Relaxed structures: Fm-3m Au(100) on P4/nmm AgLaOS(001)

2 cells of Au(100) on 1 of AgLaOS(001), with [010] along [100]; the film is strained by −1.5% and −1.5% in the plane and +2.2% along its normal. The learned potential PET-MAD placed the film on the substrate, for up to three pairs of terminations. DFT then relaxed up to 6 Å on each side of the interface, with the rest of the substrate held and the rest of the film rigid, and the same atoms of each slab alone.

The interface (Ag4Au12La4O4S4), relaxed in r2SCAN+rVV10:
28
Lattice="4.0521 0 0 0 4.0521 0 0 0 43.2" pbc="T T F"
Ag 0.002 4.048 6.713
S 4.042 2.021 7.917
La 2.024 4.052 9.566
O 2.026 2.026 10.782
O 4.051 4.051 10.756
La 0 2.026 12.012
S 2.026 0 13.547
Ag 0 0 15.285
Ag 2.026 2.026 15.285
S 0 2.026 17.023
La 2.026 0 18.558
O 0 0 19.775
O 2.026 2.026 19.8
La 0 2.026 21.023
S 2.026 4.051 22.578
Ag 2.027 2.025 23.996
Au 2.027 4.05 25.919
Au 0.001 2.024 25.978
Au 2.027 2.023 28.016
Au 0.001 4.049 28.078
Au 0.002 2.022 30.178
Au 2.028 4.049 30.156
Au 2.026 2.022 32.27
Au 0 4.048 32.27
Au 4.048 2.015 34.386
Au 2.022 4.041 34.386
Au 2.022 2.015 36.484
Au 4.048 4.041 36.484

The strained slab of Fm-3m Au(100) alone (Au12), relaxed in r2SCAN+rVV10:
12
Lattice="4.0521 0 0 0 4.0521 0 0 0 24" pbc="T T F"
Au 4.049 2.019 6.758
Au 2.023 4.045 6.758
Au 2.023 2.019 8.835
Au 4.049 4.045 8.835
Au 4.049 2.019 10.952
Au 2.023 4.045 10.952
Au 2.025 2.02 13.052
Au 4.051 4.046 13.052
Au 4.046 2.014 15.168
Au 2.02 4.04 15.168
Au 2.021 2.014 17.267
Au 4.047 4.04 17.267
